Relaxed point defects in In2PdPt (Fm-3m)

Each is one defect in a periodic cell, named by the atoms that it adds and removes. Nearby atoms may have rearranged, and its site needn't be the most stable one. Unless it was free, the lattice is the bulk crystal's, which may come from another functional.

One interstitial H atom (HIn16Pd8Pt8), relaxed in r2SCAN+rVV10 with the lattice free:
33
Lattice="-6.5761 0 6.4673 0 6.5762 6.4672 0 6.5761 -6.4673" pbc="T T T"
Pd -0.016 6.557 -6.318
Pt -0.016 6.557 -3.189
In -1.66 4.913 -1.61
In -1.66 8.201 -1.61
Pt -0.016 3.227 -0.009
Pd -3.304 3.269 0.04
Pt -3.346 6.557 -0.009
Pd -0.016 6.557 -0.014
Pd -3.304 9.845 0.04
Pt -0.016 9.887 -0.009
In -1.667 4.906 1.591
In -1.667 8.208 1.591
In -1.664 1.629 1.654
In -4.944 4.909 1.654
In -4.944 8.205 1.654
In -1.664 11.485 1.654
Pt -0.016 6.557 3.122
Pt -3.304 3.269 3.216
Pd -0.016 3.311 3.248
Pd -3.262 6.557 3.248
Pt -3.304 9.845 3.216
Pd -0.016 9.803 3.248
H -0.016 6.557 4.803
In -4.902 1.672 4.859
In -4.948 4.913 4.857
In -1.706 4.867 4.859
In -4.948 8.201 4.857
In -1.706 8.248 4.859
In -4.902 11.443 4.859
Pt -3.262 6.557 6.458
In -4.941 4.906 8.058
In -4.941 8.208 8.058
Pd -3.346 6.557 9.715
